Relaxed surfaces of InRuO4 (P2/c)

Miller indices refer to the conventional cell with roughly a = 4.7 Å, b = 5.7 Å, c = 5.0 Å, beta = 91.0°. A slab's termination, or an adsorbate's site, needn't be the most stable one. Unless it was free, the lattice is the bulk crystal's, which may come from another functional.

A (20-1) slab (10 In, 40 O and 10 Ru atoms, net moment 0.9 μB), relaxed in r2SCAN:
60
Lattice="5.7399 0 0 0 11.1893 0 0 0 27.4274" pbc="T T F"
O 4.036 6.011 7.288
O 0.558 6.882 8.371
Ru 4.711 5.789 8.78
O 2.129 9.042 8.873
O 0.01 4.333 9.265
O 3.246 4.633 9.434
O 5.257 9.614 9.389
Ru 0.774 8.116 9.701
O 3.887 0.786 9.948
In 4.014 2.838 10.051
In 2.346 10.636 10.097
O 4.83 6.979 10.257
O 0.798 0.819 10.448
In 1.6 4.914 10.747
O 1.95 6.966 10.684
Ru 5.11 10.688 10.898
O 2.202 2.965 11.288
O 0.809 9.431 11.408
O 5.28 3.112 11.648
O 3.573 9.584 11.596
In 3.685 7.38 11.989
Ru 0.965 1.84 12.176
O 3.603 5.242 12.354
O 5.272 0.541 12.605
O 0.58 5.411 12.602
O 2.272 0.634 12.823
Ru 4.854 4.195 13.218
In 1.869 9.761 13.245
O 2.144 7.69 13.443
O 5.106 7.838 13.613
O 0.639 2.879 13.784
O 3.601 2.989 13.953
In 3.928 0.926 14.236
Ru 0.86 6.504 14.175
O 3.548 10.06 14.58
O 5.135 5.293 14.786
O 0.564 10.164 14.846
O 2.132 5.435 15.021
Ru 4.831 8.877 15.271
In 2.006 3.31 15.391
O 2.142 1.157 15.753
O 0.505 7.581 15.755
O 5.115 1.286 15.953
O 3.566 7.747 16.118
Ru 0.804 0.071 16.503
In 3.949 5.722 16.566
O 3.718 3.665 16.658
O 5.148 9.82 16.978
O 0.808 3.669 17.112
In 1.774 7.97 17.311
O 2.035 10.001 17.486
Ru 4.885 2.464 17.621
O 2.285 6.079 17.882
O 0.366 1.006 18.097
O 5.484 6.234 18.102
O 3.483 1.581 18.375
In 3.821 10.733 18.372
Ru 0.837 4.861 18.571
O 5.063 3.736 18.982
O 1.626 4.649 20.005

A (102) slab (10 In, 40 O and 10 Ru atoms), relaxed in r2SCAN with the first 22 atoms held:
60
Lattice="5.7399 0 0 0 10.9425 0 0 0 25.8731" pbc="T T F"
O 0.582 4.423 11.658
O 5.158 9.894 11.658
O 3.582 4.151 11.769
O 2.158 9.623 11.769
In 1.88 2.736 11.88
In 3.86 8.207 11.88
O 3.582 1.32 11.992
O 2.158 6.791 11.992
O 0.582 1.048 12.103
O 5.158 6.52 12.103
Ru 4.859 4.799 12.992
Ru 0.881 10.27 12.992
O 5.158 3.079 13.882
O 0.582 8.55 13.882
O 2.158 2.807 13.993
O 3.582 8.278 13.993
In 3.86 1.391 14.104
In 1.88 6.863 14.104
O 3.582 5.447 14.215
O 2.158 10.918 14.215
O 0.582 5.175 14.326
O 5.158 10.647 14.326
O 5.506 1.59 7.113
O 0.234 7.064 7.113
O 2.42 0.958 7.422
O 1.542 3.531 7.403
O 3.321 6.426 7.421
O 4.193 9.001 7.403
In 4.36 0.056 7.725
In 1.381 5.529 7.724
Ru 1.177 1.929 8.28
Ru 4.563 7.4 8.28
O 0.517 0.114 9.269
O 5.223 5.586 9.269
In 3.88 4.014 9.69
O 2.181 5.432 9.66
In 1.86 9.483 9.69
O 3.558 10.902 9.66
O 5.215 2.341 9.764
O 2.265 2.588 9.778
O 0.524 7.813 9.764
O 3.473 8.058 9.778
Ru 4.884 0.697 10.755
Ru 0.855 6.169 10.755
Ru 0.954 3.494 15.252
Ru 4.785 8.966 15.252
In 3.835 5.41 16.243
In 1.902 10.882 16.242
O 3.546 1.407 16.281
O 0.659 1.732 16.294
O 2.192 6.878 16.282
O 5.079 7.203 16.296
O 2.199 4.084 16.461
O 3.54 9.556 16.461
O 5.22 3.898 16.695
O 0.518 9.369 16.695
Ru 4.845 2.14 17.373
Ru 0.893 7.612 17.372
O 4.916 1.907 19.012
O 0.821 7.38 19.011
